Relaxed structures from a DFT study of these cases:
- MoO2Cl2 adsorbed on a full inhibitor layer of butylphosphonic acid (bound by BuPO3H2 → PC4H10O3* + ½ H2; 5.4 per nm²) on bare Cu(111)
- the reaction [C4H10O3P]* + MoO2Cl2 → Cl* + [C4H10O3P]MoO2Cl* at a full inhibitor layer of butylphosphonic acid (bound by BuPO3H2 → PC4H10O3* + ½ H2; 5.4 per nm²) on bare Cu(111)
- the reaction MoO2Cl2 → MoO2Cl* + Cl* at a full inhibitor layer of butylphosphonic acid (bound by BuPO3H2 → PC4H10O3* + ½ H2; 5.4 per nm²) on bare Cu(111)
- MoO2Cl2 adsorbed on a full inhibitor layer of butylphosphonic acid (bound by BuPO3H2 → PC4H10O3* + ½ H2; 5.4 per nm²), less one molecule per cell, on bare Cu(111)
- the reaction [C4H10O3P]* + MoO2Cl2 → Cl* + [C4H10O3P]MoO2Cl* at a full inhibitor layer of butylphosphonic acid (bound by BuPO3H2 → PC4H10O3* + ½ H2; 5.4 per nm²), less one molecule per cell, on bare Cu(111)

They can include metastable forms and reference structures, such as a clean host or a free molecule. Learned potentials proposed many of the starting structures, and made any amorphous part.

A slab (C32Cl2Cu108H80MoO26P8), relaxed in r2SCAN+rVV10 with the first 54 atoms held:
257
Lattice="13.0813 0 0 -6.5407 11.3288 0 0 0 32.5" pbc="T T F"
Cu 2.907 0 6
Cu 7.267 0 6
Cu 11.628 0 6
Cu 0.727 1.259 6
Cu 5.087 1.259 6
Cu 9.448 1.259 6
Cu -1.454 2.518 6
Cu 2.907 2.518 6
Cu 7.267 2.518 6
Cu 0.727 3.776 6
Cu 5.087 3.776 6
Cu 9.448 3.776 6
Cu -1.454 5.035 6
Cu 2.907 5.035 6
Cu 7.267 5.035 6
Cu -3.634 6.294 6
Cu 0.727 6.294 6
Cu 5.087 6.294 6
Cu -1.454 7.553 6
Cu 2.907 7.553 6
Cu 7.267 7.553 6
Cu -3.634 8.811 6
Cu 0.727 8.811 6
Cu 5.087 8.811 6
Cu -5.814 10.07 6
Cu -1.453 10.07 6
Cu 2.907 10.07 6
Cu 1.454 0 8.056
Cu 5.814 0 8.056
Cu 10.174 0 8.056
Cu -0.727 1.259 8.056
Cu 3.634 1.259 8.056
Cu 7.994 1.259 8.056
Cu 1.454 2.518 8.056
Cu 5.814 2.518 8.056
Cu 10.174 2.518 8.056
Cu -0.727 3.776 8.056
Cu 3.634 3.776 8.056
Cu 7.994 3.776 8.056
Cu -2.907 5.035 8.056
Cu 1.454 5.035 8.056
Cu 5.814 5.035 8.056
Cu -0.727 6.294 8.056
Cu 3.634 6.294 8.056
Cu 7.994 6.294 8.056
Cu -2.907 7.553 8.056
Cu 1.454 7.553 8.056
Cu 5.814 7.553 8.056
Cu -5.087 8.811 8.056
Cu -0.727 8.811 8.056
Cu 3.634 8.811 8.056
Cu -2.907 10.07 8.056
Cu 1.454 10.07 8.056
Cu 5.814 10.07 8.056
Cu -0.011 2.489 10.041
Cu 4.346 0.003 10.111
Cu 2.183 1.248 10.117
Cu 6.543 1.24 10.13
Cu 10.904 1.216 10.092
Cu 4.368 2.492 10.087
Cu 8.712 2.493 10.067
Cu 2.192 3.764 10.078
Cu 6.535 3.772 10.092
Cu 10.881 3.755 10.11
Cu -0.03 5.029 10.097
Cu 8.714 5.028 10.115
Cu 4.352 5.053 10.102
Cu -2.214 6.26 10.148
Cu 2.158 6.276 10.075
Cu 6.525 6.287 10.116
Cu -4.351 7.54 10.142
Cu -0.008 7.551 10.1
Cu -2.198 8.79 10.095
Cu 2.165 8.767 10.096
Cu 4.374 10.042 10.136
Cu 0.008 10.059 10.113
Cu 2.16 11.286 10.056
Cu 6.544 11.296 10.131
Cu 4.368 7.539 10.155
Cu 6.529 8.812 10.151
Cu -4.367 10.051 10.16
Cu 9.46 1.153 12.015
Cu 0.741 3.737 12.013
Cu 0.746 1.23 12.08
Cu 11.595 2.448 12.061
Cu 2.919 2.503 12.114
Cu 7.223 2.563 12.095
Cu 9.436 3.724 12.104
Cu 5.079 3.797 12.06
Cu 2.894 5.016 12.097
Cu 7.239 5.051 12.129
Cu 0.68 6.254 12.119
Cu -1.485 7.527 12.091
Cu 2.902 7.537 12.116
Cu 7.263 7.554 12.106
Cu 2.906 10 12.059
Cu -1.453 10.072 12.052
Cu 2.917 0.022 12.168
Cu 5.129 1.245 12.178
Cu -1.501 4.976 12.177
Cu -3.612 8.791 12.201
Cu 0.7 8.793 12.169
Cu 7.272 10.032 12.242
Cu 0.72 11.314 12.182
Cu 5.09 11.27 12.191
Cu 5.126 6.273 12.259
Cu 9.391 6.26 12.254
Cu 5.064 8.768 12.278
O 2.312 6.258 13.53
O -0.057 2.476 13.615
O 8.352 0.797 13.78
O 8.312 3.288 13.769
O 3.756 3.394 13.767
O 1.101 9.65 13.942
O -1.433 4.431 14.136
O 8.556 6.052 14.14
Cl -0.554 7.192 14.12
O 2.994 0.155 14.197
O 11.771 0.187 14.222
O -3.133 8.966 14.169
O 5.496 1.634 14.271
O 5.229 6.185 14.378
O 4.737 8.633 14.351
O 7.203 10.007 14.368
H 10.785 1.19 14.59
P 8.707 2.047 14.581
H 5.375 0.214 14.739
P -0.302 3.557 14.684
O 10.248 2.037 14.808
P 4.71 2.825 14.83
O 1.023 4.338 14.76
H 1.758 0.709 14.853
H 5.506 4.879 14.924
H 7.133 8.714 14.898
P -2.902 10.283 14.899
H -2.533 4.454 15.038
H 3.805 9.703 14.954
O -1.366 10.572 14.982
P 6.412 11.095 15.092
P 5.381 7.493 15.152
H -3.022 7.766 15.163
O 5.717 3.929 15.269
Mo 1.761 6.055 15.28
P 1.729 9.43 15.29
O 0.923 0.886 15.406
O 6.894 7.826 15.365
O 3.073 10.21 15.443
O 2.097 7.952 15.503
P 9.067 5.9 15.558
O 9.834 4.567 15.762
O -3.063 7.092 15.905
H 3.036 1.682 16.071
O 3.064 5.426 16.12
H 7.075 1.465 16.169
C 7.966 2.091 16.215
C 3.796 2.419 16.314
H 11.667 2.317 16.383
C -0.708 3.141 16.392
H 7.611 3.109 16.362
H -4.406 9.465 16.476
H 3.268 3.343 16.561
C -3.528 10.106 16.577
H 4.815 10.203 16.615
H -1.307 4.012 16.674
H 3.645 7.63 16.736
H -0.108 9.229 16.684
C 5.695 10.828 16.725
H 7.176 5.13 16.833
C 4.716 7.507 16.837
C 0.798 9.831 16.757
H 0.49 10.876 16.76
H 11.824 0.496 16.932
H -3.894 11.085 16.889
C 8.012 5.81 17.007
Cl 0.232 6.287 17.127
H 9.298 0.679 17.174
H 7.608 6.804 17.164
H 5.084 8.456 17.227
H 5.148 1.03 17.285
H -2.066 8.655 17.283
C 8.885 1.674 17.36
H 0.851 1.992 17.374
H 9.734 2.362 17.401
H 1.106 3.731 17.427
H 5.027 5.432 17.446
C 4.637 1.974 17.508
C 0.344 2.951 17.482
H 5.42 2.714 17.705
C -2.604 9.53 17.655
H 6.932 9.39 17.763
C 5.005 6.431 17.888
H 1.992 8.444 17.893
H -1.856 10.276 17.939
C 6.515 10.389 17.929
C 1.582 9.447 18.018
H 9.18 4.352 18.107
H -5.717 11.059 18.081
C 8.849 5.386 18.225
H 2.433 10.122 18.155
H -3.318 5.989 18.265
H 5.98 6.606 18.34
H -4.178 8.393 18.54
H 7.274 1.034 18.631
H 2.995 1.063 18.56
H 2.972 6.236 18.563
C 8.144 1.695 18.692
C 3.774 1.81 18.753
H -1.186 2.298 18.84
C -0.364 3.025 18.835
H 3.24 2.749 18.929
H 7.739 2.701 18.86
H -0.831 4.012 18.932
C -3.43 9.123 18.872
C 3.952 6.475 18.991
H 4.741 9.789 18.988
H -0.156 8.793 19.05
H -3.993 9.991 19.231
C 5.647 10.375 19.185
C 0.703 9.433 19.259
H 11.846 0.066 19.391
H 3.879 7.501 19.372
H 7.168 4.953 19.502
C 8.101 5.527 19.545
H 0.307 10.436 19.454
H 9.397 0.272 19.74
H 7.805 6.574 19.69
H -2.049 7.666 19.694
H 4.397 4.506 19.779
H 5.056 0.453 19.857
C 9.017 1.287 19.868
C 4.561 1.418 19.993
H 1.016 1.782 19.96
H 9.881 1.95 19.965
C 0.548 2.768 20.024
C -2.63 8.532 20.021
H 1.348 3.512 20.071
C 4.267 5.53 20.141
H 5.336 2.157 20.218
H 6.702 8.789 20.222
H 1.724 7.869 20.347
H -1.934 9.261 20.441
C 6.359 9.811 20.406
C 1.426 8.909 20.492
H 9.186 4.004 20.636
C 8.937 5.063 20.729
H 5.19 5.818 20.65
H 2.329 9.488 20.704
H -5.847 10.411 20.669
H 8.464 1.319 20.81
H -3.206 5.618 20.786
H -3.294 8.206 20.826
H 3.912 1.338 20.867
H 3.466 5.519 20.883
H -0.005 2.815 20.965
H 5.698 9.79 21.274
H 0.788 8.954 21.376
H 8.408 5.199 21.674

A slab (C32Cl2Cu108H80MoO26P8), relaxed in r2SCAN+rVV10 with the first 54 atoms held:
257
Lattice="13.0813 0 0 -6.5407 11.3288 0 0 0 32.5" pbc="T T F"
Cu 2.907 0 6
Cu 7.267 0 6
Cu 11.628 0 6
Cu 0.727 1.259 6
Cu 5.087 1.259 6
Cu 9.448 1.259 6
Cu -1.454 2.518 6
Cu 2.907 2.518 6
Cu 7.267 2.518 6
Cu 0.727 3.776 6
Cu 5.087 3.776 6
Cu 9.448 3.776 6
Cu -1.454 5.035 6
Cu 2.907 5.035 6
Cu 7.267 5.035 6
Cu -3.634 6.294 6
Cu 0.727 6.294 6
Cu 5.087 6.294 6
Cu -1.454 7.553 6
Cu 2.907 7.553 6
Cu 7.267 7.553 6
Cu -3.634 8.811 6
Cu 0.727 8.811 6
Cu 5.087 8.811 6
Cu -5.814 10.07 6
Cu -1.453 10.07 6
Cu 2.907 10.07 6
Cu 1.454 0 8.056
Cu 5.814 0 8.056
Cu 10.174 0 8.056
Cu -0.727 1.259 8.056
Cu 3.634 1.259 8.056
Cu 7.994 1.259 8.056
Cu 1.454 2.518 8.056
Cu 5.814 2.518 8.056
Cu 10.174 2.518 8.056
Cu -0.727 3.776 8.056
Cu 3.634 3.776 8.056
Cu 7.994 3.776 8.056
Cu -2.907 5.035 8.056
Cu 1.454 5.035 8.056
Cu 5.814 5.035 8.056
Cu -0.727 6.294 8.056
Cu 3.634 6.294 8.056
Cu 7.994 6.294 8.056
Cu -2.907 7.553 8.056
Cu 1.454 7.553 8.056
Cu 5.814 7.553 8.056
Cu -5.087 8.811 8.056
Cu -0.727 8.811 8.056
Cu 3.634 8.811 8.056
Cu -2.907 10.07 8.056
Cu 1.454 10.07 8.056
Cu 5.814 10.07 8.056
Cu 0.012 0.002 10.105
Cu 6.529 1.231 10.125
Cu 10.915 1.258 10.076
Cu -0.006 2.494 10.111
Cu 4.346 2.469 10.087
Cu 8.706 2.506 10.061
Cu 2.183 3.742 10.089
Cu 6.55 3.761 10.098
Cu 10.887 3.771 10.105
Cu -0.008 5.027 10.08
Cu 4.347 5.017 10.075
Cu 8.71 5.018 10.093
Cu -2.216 6.287 10.083
Cu 2.172 6.285 10.095
Cu 6.538 6.29 10.141
Cu 4.35 7.522 10.135
Cu 8.687 7.546 10.149
Cu -0.002 7.553 10.107
Cu -2.198 8.809 10.106
Cu 2.169 8.771 10.127
Cu 6.525 8.781 10.133
Cu -0.001 10.048 10.149
Cu 4.369 10.044 10.079
Cu -4.357 10.059 10.13
Cu 2.162 11.312 10.055
Cu 2.164 1.232 10.176
Cu -2.204 11.315 10.158
Cu 9.49 1.237 12.003
Cu 5.105 3.729 12.03
Cu 2.915 10.08 12.042
Cu 2.91 2.486 12.145
Cu 7.247 2.517 12.125
Cu 11.595 2.521 12.134
Cu 9.42 3.743 12.108
Cu 0.736 3.756 12.07
Cu -1.479 5.003 12.095
Cu 2.921 4.973 12.082
Cu 5.082 6.184 12.134
Cu 0.715 6.274 12.105
Cu 9.404 6.26 12.123
Cu -1.484 7.58 12.06
Cu 7.227 10.072 12.101
Cu 0.766 11.306 12.148
Cu 5.082 11.317 12.092
Cu 0.682 1.24 12.238
Cu 5.112 1.226 12.168
Cu 7.243 5.014 12.153
Cu 2.919 7.537 12.205
Cu -3.678 8.784 12.156
Cu 0.758 8.806 12.233
Cu 5.039 8.84 12.158
Cu -1.443 10.054 12.151
Cu 7.201 7.582 12.277
Cu -3.684 11.3 12.274
O 2.139 6.018 13.57
O 8.492 2.475 13.746
O 8.526 5.355 13.847
Cl -1.053 6.38 13.92
O 7.853 0.058 14.04
O 3.323 2.883 13.999
O 4.373 8.353 14.024
O -1.501 3.176 14.054
O -3.37 8.604 14.124
O 5.325 1.313 14.225
O 0.477 1.603 14.166
O 4.975 5.939 14.201
O 0.961 8.709 14.206
O 6.776 7.689 14.356
O -1.427 10.17 14.364
H -1.243 11.181 14.421
O -3.749 11.086 14.494
P 8.624 1.218 14.633
O 0.755 4.042 14.56
O 10.171 0.995 14.687
H 5.24 4.59 14.723
P 5.314 7.336 14.723
P 4.521 2.469 14.831
P -0.186 2.812 14.781
O 5.556 3.642 14.935
H 10.527 3.778 14.925
P -2.914 9.87 14.856
H -3.403 7.378 14.987
H 3.655 9.402 14.968
H 10.708 0.244 15.076
P 8.957 5.326 15.31
Mo 1.693 5.583 15.298
H 7.211 8.68 15.326
O 5.501 10.73 15.375
P 1.698 8.777 15.503
H 1.739 0.297 15.579
O 9.879 4.126 15.641
O 2.927 9.749 15.57
O -3.402 6.642 15.688
O 2.27 7.379 15.859
O 2.942 4.776 16.055
O 7.439 9.271 16.146
H 6.985 4.382 16.186
C 8.021 1.525 16.299
H 7.577 2.521 16.298
O 1.172 0.345 16.407
H 7.193 0.826 16.43
H 7.089 6.114 16.419
P 6.603 10.574 16.364
H 3.663 1.022 16.465
C 3.953 2.069 16.486
C -0.614 2.706 16.532
C 7.648 5.184 16.504
C 5.149 7.535 16.535
H -1.944 8.619 16.517
H 11.877 1.789 16.612
H 3.03 2.635 16.606
H -1.327 3.527 16.642
H 4.537 8.432 16.648
C -2.772 9.335 16.574
H -3.662 8.737 16.74
H 0.372 10.255 16.84
Cl -0.001 5.928 16.941
H 6.148 7.821 16.859
H -0.061 8.555 17.033
C 0.777 9.248 16.962
H 9.612 0.464 17.311
C 9.034 1.387 17.432
H 9.75 2.212 17.372
H 5.089 5.51 17.359
H 3.571 6.367 17.442
H 5.419 3.297 17.501
H 1.096 3.635 17.498
C 4.644 6.493 17.532
H 5.659 1.578 17.721
C 4.889 2.351 17.657
C 0.394 2.821 17.679
H -1.664 10.819 17.729
H 0.984 1.914 17.774
C -2.601 10.253 17.775
H -3.417 10.978 17.805
H 8.731 4.086 18.022
C 8.108 4.982 17.952
H 5.024 10.023 18.026
C 5.948 10.609 18.037
H -3.259 6.285 18.104
H 2.245 8.194 18.14
H 12.185 0.319 18.209
C 1.664 9.119 18.21
H 2.389 9.939 18.231
H 8.291 7.081 18.362
H 7.208 4.778 18.548
C 8.846 6.16 18.578
C 8.349 1.39 18.794
H 7.704 0.506 18.871
H 7.68 2.253 18.861
H -0.933 4.007 18.891
C 4.131 2.418 18.978
C -0.339 3.092 18.99
H 3.474 3.294 18.96
C 4.95 6.97 18.951
H -1.863 8.648 19.006
H 7.175 9.105 18.963
H 3.468 1.55 19.06
H 6.035 7.006 19.11
H 4.595 8.002 19.056
H -3.591 8.876 19.078
C -2.641 9.417 19.054
H -1.054 2.281 19.175
C 6.866 10.139 19.157
H -5.299 10.739 19.163
H 0.237 8.202 19.516
C 0.874 9.093 19.509
H 0.199 9.954 19.545
H 10.059 0.607 19.88
H 3.209 6.075 19.874
C 9.332 1.422 19.954
H 9.892 2.36 19.959
H 1.3 4.049 20.031
H 4.655 5.077 19.962
C 4.294 6.104 20.014
H 5.766 3.298 20.109
C 9.012 5.986 20.08
C 5.058 2.468 20.184
C 0.608 3.216 20.175
H 5.649 1.554 20.261
H 1.207 2.308 20.297
H 9.567 5.072 20.307
C -2.491 10.235 20.326
H -1.547 10.781 20.344
H -3.291 10.974 20.418
H -3.525 6.822 20.524
H 5.217 9.711 20.466
C 6.188 10.218 20.521
H 8.041 5.913 20.581
H 2.443 8.227 20.727
C 1.777 9.093 20.733
H 2.401 9.99 20.758
H 5.972 11.267 20.754
H 8.823 1.33 20.915
H 4.494 6.478 21.02
H 4.501 2.588 21.116
H 0.065 3.387 21.107
H -2.522 9.599 21.213
H 7.24 8.546 21.41
C 7.026 9.596 21.629
H 1.2 9.063 21.659
H -5.099 10.111 21.737
H 6.513 9.639 22.592

A slab (C32Cl2Cu108H80MoO26P8, net moment 0.9 μB), relaxed in r2SCAN+rVV10 with the first 54 atoms held:
257
Lattice="13.0813 0 0 -6.5407 11.3288 0 0 0 32.5" pbc="T T F"
Cu 2.907 0 6
Cu 7.267 0 6
Cu 11.628 0 6
Cu 0.727 1.259 6
Cu 5.087 1.259 6
Cu 9.448 1.259 6
Cu -1.454 2.518 6
Cu 2.907 2.518 6
Cu 7.267 2.518 6
Cu 0.727 3.776 6
Cu 5.087 3.776 6
Cu 9.448 3.776 6
Cu -1.454 5.035 6
Cu 2.907 5.035 6
Cu 7.267 5.035 6
Cu -3.634 6.294 6
Cu 0.727 6.294 6
Cu 5.087 6.294 6
Cu -1.454 7.553 6
Cu 2.907 7.553 6
Cu 7.267 7.553 6
Cu -3.634 8.811 6
Cu 0.727 8.811 6
Cu 5.087 8.811 6
Cu -5.814 10.07 6
Cu -1.453 10.07 6
Cu 2.907 10.07 6
Cu 1.454 0 8.056
Cu 5.814 0 8.056
Cu 10.174 0 8.056
Cu -0.727 1.259 8.056
Cu 3.634 1.259 8.056
Cu 7.994 1.259 8.056
Cu 1.454 2.518 8.056
Cu 5.814 2.518 8.056
Cu 10.174 2.518 8.056
Cu -0.727 3.776 8.056
Cu 3.634 3.776 8.056
Cu 7.994 3.776 8.056
Cu -2.907 5.035 8.056
Cu 1.454 5.035 8.056
Cu 5.814 5.035 8.056
Cu -0.727 6.294 8.056
Cu 3.634 6.294 8.056
Cu 7.994 6.294 8.056
Cu -2.907 7.553 8.056
Cu 1.454 7.553 8.056
Cu 5.814 7.553 8.056
Cu -5.087 8.811 8.056
Cu -0.727 8.811 8.056
Cu 3.634 8.811 8.056
Cu -2.907 10.07 8.056
Cu 1.454 10.07 8.056
Cu 5.814 10.07 8.056
Cu -0.012 2.494 10.042
Cu 4.343 0.005 10.111
Cu 2.179 1.248 10.117
Cu 6.542 1.24 10.133
Cu 10.9 1.217 10.089
Cu 4.366 2.492 10.086
Cu 8.71 2.495 10.067
Cu 2.191 3.764 10.077
Cu 6.533 3.773 10.093
Cu 10.878 3.756 10.107
Cu -0.032 5.032 10.099
Cu 8.71 5.031 10.115
Cu 4.35 5.052 10.101
Cu -2.217 6.26 10.145
Cu 2.157 6.277 10.08
Cu 6.52 6.288 10.119
Cu -4.355 7.541 10.144
Cu -0.009 7.55 10.103
Cu -2.202 8.79 10.092
Cu 2.164 8.767 10.096
Cu 4.373 10.042 10.133
Cu 0.006 10.057 10.114
Cu 2.156 11.287 10.053
Cu 6.542 11.298 10.132
Cu 4.363 7.54 10.158
Cu 6.527 8.812 10.152
Cu -4.371 10.052 10.159
Cu 9.454 1.156 12.011
Cu 0.741 3.736 12.017
Cu 0.743 1.234 12.086
Cu 2.916 2.497 12.11
Cu 11.583 2.451 12.055
Cu 7.219 2.562 12.099
Cu 9.43 3.728 12.103
Cu 5.077 3.795 12.058
Cu 2.895 5.009 12.096
Cu 7.234 5.051 12.134
Cu 0.677 6.253 12.133
Cu -1.491 7.528 12.083
Cu 2.899 7.55 12.134
Cu 7.257 7.554 12.11
Cu 2.903 10.005 12.052
Cu -1.462 10.069 12.051
Cu 2.911 0.02 12.168
Cu 5.126 1.241 12.179
Cu -1.506 4.981 12.174
Cu -3.619 8.792 12.2
Cu 0.695 8.795 12.177
Cu 7.267 10.033 12.244
Cu 0.714 11.307 12.188
Cu 5.084 11.269 12.188
Cu 5.119 6.271 12.264
Cu 9.386 6.262 12.254
Cu 5.061 8.77 12.276
O 2.269 6.257 13.469
O -0.114 2.442 13.597
O 8.353 0.812 13.762
O 8.311 3.299 13.769
O 3.759 3.391 13.75
O 1.033 9.683 13.939
O -1.436 4.428 14.122
O 8.539 6.056 14.13
Cl -0.603 7.202 14.11
O 2.969 0.165 14.192
O 11.744 0.17 14.213
O -3.155 8.979 14.164
O 5.494 1.631 14.262
O 4.721 8.636 14.333
O 5.198 6.183 14.373
O 7.185 10.002 14.365
H 10.776 1.189 14.585
P 8.705 2.054 14.577
H 5.351 0.218 14.748
P -0.303 3.546 14.661
O 1.037 4.293 14.667
H 1.727 0.714 14.848
O 10.244 2.039 14.81
P 4.706 2.822 14.821
H 5.489 4.879 14.92
H 7.109 8.702 14.9
H 3.767 9.722 14.933
P -2.933 10.292 14.904
H -2.528 4.471 15.024
O -1.401 10.585 15.013
P 5.349 7.494 15.143
P 6.386 11.087 15.086
H -3.05 7.778 15.157
O 5.711 3.929 15.258
Mo 1.733 6.035 15.284
P 1.694 9.426 15.269
O 0.891 0.884 15.399
O 6.863 7.819 15.366
O 2.084 7.958 15.436
O 3.033 10.225 15.412
P 9.052 5.904 15.549
O 9.835 4.581 15.748
O -3.099 7.108 15.902
H 3.033 1.673 16.058
O 3.017 5.402 16.147
H 7.066 1.46 16.154
C 7.957 2.086 16.207
C 3.79 2.414 16.302
H 11.678 2.315 16.373
C -0.703 3.144 16.375
H 7.601 3.104 16.359
H 3.258 3.336 16.546
H -4.443 9.457 16.473
C -3.571 10.107 16.575
H 4.777 10.21 16.602
H -1.306 4.014 16.652
H 3.601 7.61 16.714
H -0.136 9.226 16.675
C 0.776 9.819 16.748
C 5.664 10.824 16.717
H 7.162 5.114 16.819
C 4.673 7.511 16.821
H 0.477 10.867 16.764
H 11.804 0.497 16.923
H -3.946 11.083 16.888
C 7.995 5.798 16.995
Cl 0.18 6.29 17.107
H 9.275 0.663 17.169
H 7.584 6.789 17.155
H 5.019 8.468 17.208
H 5.147 1.031 17.277
H -2.099 8.667 17.282
C 8.871 1.662 17.354
H 0.866 2.012 17.359
H 9.727 2.342 17.396
H 1.103 3.755 17.412
H 5.012 5.444 17.439
C 4.631 1.974 17.497
C 0.35 2.966 17.465
H 5.411 2.718 17.695
C -2.642 9.539 17.654
H 6.887 9.375 17.755
C 4.982 6.444 17.876
H 1.945 8.403 17.869
H -1.898 10.289 17.936
C 6.476 10.375 17.922
C 1.562 9.417 18.001
H 9.17 4.345 18.094
H 2.43 10.071 18.133
H -5.753 11.041 18.08
C 8.833 5.377 18.213
H -3.337 5.985 18.256
H 5.958 6.633 18.321
H 2.99 1.059 18.547
H -4.211 8.394 18.54
H 7.25 1.041 18.621
H 2.955 6.234 18.563
C 8.128 1.691 18.684
C 3.767 1.808 18.741
H -1.176 2.299 18.821
C -0.361 3.035 18.816
H 3.231 2.746 18.918
H 7.737 2.701 18.854
H -0.839 4.017 18.91
C -3.465 9.126 18.871
C 3.935 6.482 18.986
H -0.186 8.804 19.042
H 4.694 9.785 18.974
C 0.69 9.422 19.248
H -4.03 9.991 19.234
C 5.604 10.363 19.176
H 11.809 0.056 19.385
H 3.857 7.507 19.367
H 0.32 10.434 19.446
H 7.148 4.939 19.482
C 8.08 5.514 19.53
H 9.353 0.244 19.734
H 7.783 6.56 19.677
H -2.077 7.671 19.686
H 5.052 0.453 19.845
H 4.395 4.515 19.773
C 8.994 1.267 19.861
C 4.555 1.417 19.982
H 1.024 1.806 19.951
H 9.871 1.913 19.956
C 0.549 2.79 20.009
C -2.66 8.535 20.017
H 1.344 3.539 20.054
C 4.263 5.538 20.134
H 5.328 2.157 20.207
H 6.643 8.764 20.207
H 1.676 7.831 20.328
H -1.963 9.265 20.435
C 6.308 9.788 20.396
C 1.406 8.879 20.476
H 9.168 3.99 20.62
H 5.189 5.831 20.636
C 8.912 5.047 20.716
H 2.326 9.434 20.683
H -5.894 10.379 20.663
H 8.442 1.311 20.803
H -3.233 5.608 20.781
H -3.319 8.206 20.824
H 3.905 1.335 20.855
H -0.006 2.838 20.948
H 3.468 5.526 20.883
H 5.645 9.769 21.263
H 0.775 8.941 21.364
H 8.377 5.176 21.659
